Relaxed point defects in CuN20Ti19 (Imma)

Each is one defect in a periodic cell, named by the atoms that it adds and removes. Nearby atoms may have rearranged, and its site needn't be the most stable one. Unless it was free, the lattice is the bulk crystal's, which may come from another functional.

One N vacancy (Cu4N79Ti76), relaxed in r2SCAN:
159
Lattice="-8.4726 -2.1123 10.6072 16.9452 0 0 -16.9452 8.4493 0" pbc="T T T"
Cu 0 5.281 0.633
Cu 0 1.056 0.744
Ti -6.381 3.169 1.047
Ti 6.381 3.169 1.047
Ti -15.002 7.393 1.049
Ti -1.943 7.393 1.049
N -2.168 1.056 1.068
N 2.168 1.056 1.068
Ti 4.263 1.055 1.051
N 6.36 1.056 1.062
Ti 8.473 1.055 1.075
N 10.585 1.056 1.062
Ti 12.682 1.055 1.051
N -4.231 3.167 1.059
Ti -1.941 3.17 1.051
Ti 1.941 3.17 1.051
N 4.231 3.167 1.059
N 8.473 3.168 1.065
N -10.576 5.28 1.064
Ti -8.473 5.282 1.078
N -6.37 5.28 1.064
Ti -4.275 5.281 1.071
N -2.181 5.28 1.066
N 2.181 5.28 1.066
Ti 4.275 5.281 1.071
N -12.716 7.393 1.058
Ti -10.564 7.393 1.052
N -8.473 7.394 1.061
Ti -6.381 7.393 1.052
N -4.229 7.393 1.058
N 0 3.173 1.159
N 0 7.387 1.162
Ti -2.071 1.056 3.146
Ti 2.071 1.056 3.146
Ti -2.083 5.281 3.138
Ti 2.083 5.281 3.138
N -4.216 1.055 3.179
N 4.216 1.055 3.179
Ti 6.333 1.056 3.162
N 8.473 1.052 3.162
Ti 10.612 1.056 3.162
Ti -8.473 3.17 3.2
N -6.345 3.168 3.173
Ti -4.222 3.162 3.155
N -2.108 3.167 3.172
Ti 0 3.181 3.223
N 2.108 3.167 3.172
Ti 4.222 3.162 3.155
N 6.345 3.168 3.173
N -12.724 5.282 3.185
Ti -10.614 5.279 3.165
N -8.473 5.285 3.161
Ti -6.331 5.279 3.165
N -4.221 5.282 3.185
Ti -16.945 7.38 3.225
N -14.838 7.393 3.172
Ti -12.723 7.401 3.157
N -10.598 7.393 3.178
Ti -8.473 7.393 3.19
N -6.347 7.393 3.178
Ti -4.222 7.401 3.157
N -2.107 7.393 3.172
N 0 1.056 3.305
N 0 5.281 3.303
Ti 8.473 1.05 5.235
Ti -8.473 5.285 5.236
N -4.235 -1.056 5.304
N 0 -1.057 5.335
N 4.235 -1.056 5.304
Ti -4.235 1.047 5.304
Ti 4.235 1.047 5.304
N -6.355 1.056 5.302
N -2.116 1.054 5.312
N 2.116 1.054 5.312
N 6.355 1.056 5.302
Ti -10.611 3.169 5.305
N -8.473 3.168 5.271
Ti -6.334 3.169 5.305
N -4.227 3.168 5.298
Ti -2.112 3.17 5.297
N 0 3.169 5.335
Ti 2.112 3.17 5.297
N 4.227 3.168 5.298
N -14.829 5.281 5.312
Ti -12.71 5.289 5.304
N -10.59 5.281 5.303
N -6.355 5.281 5.303
Ti -4.236 5.289 5.304
N -2.117 5.281 5.312
Ti -19.06 7.391 5.301
Ti -14.831 7.391 5.301
Ti -10.591 7.393 5.301
N -8.473 7.393 5.295
Ti -6.354 7.393 5.301
Ti 0 1.057 5.374
Ti -16.945 5.28 5.374
N -8.473 1.064 7.344
Ti -8.473 3.168 7.277
N -8.473 5.273 7.345
N -6.362 -1.056 7.436
Ti -4.245 -1.057 7.441
N -2.127 -1.057 7.435
Ti 0 -1.059 7.439
N 2.127 -1.057 7.435
Ti 4.245 -1.057 7.441
N 6.362 -1.056 7.436
Ti 8.473 -1.057 7.442
N -4.249 1.056 7.432
Ti -2.12 1.056 7.449
Ti 2.12 1.056 7.449
N 4.249 1.056 7.432
N -14.825 3.169 7.433
Ti -12.699 3.168 7.419
N -10.585 3.169 7.432
N -6.36 3.169 7.432
Ti -4.246 3.168 7.419
N -2.12 3.169 7.433
Ti 0 3.169 7.435
N -12.696 5.281 7.431
N -4.25 5.281 7.431
Ti -10.551 1.063 7.468
Ti -6.394 1.063 7.468
N 0 1.056 7.451
Ti -19.067 5.281 7.451
N -16.945 5.28 7.453
Ti -14.824 5.281 7.451
Ti -10.551 5.273 7.47
Ti -6.394 5.273 7.47
N -8.473 -1.055 9.395
Cu -8.473 1.669 9.404
Cu -8.473 4.668 9.405
Ti 0 1.061 9.527
N -12.714 3.168 9.55
N -4.231 3.168 9.55
Ti -16.945 5.276 9.532
Ti -6.481 -1.057 9.555
N -4.258 -1.056 9.551
Ti -2.127 -1.056 9.568
N 0 -1.057 9.556
Ti 2.127 -1.056 9.568
N 4.258 -1.056 9.551
Ti 6.481 -1.057 9.555
Ti -12.74 1.038 9.57
Ti -4.205 1.038 9.57
N -10.624 1.054 9.558
N -6.321 1.054 9.558
N -2.103 1.051 9.553
N 2.103 1.051 9.553
N -16.945 3.167 9.558
Ti -14.79 3.167 9.564
Ti -10.71 3.167 9.578
Ti -6.235 3.167 9.578
Ti -2.155 3.167 9.564
Ti -21.149 5.299 9.57
N -19.049 5.284 9.554
N -14.842 5.284 9.554
Ti -12.741 5.299 9.57
N -10.623 5.281 9.559
N -6.322 5.281 9.559
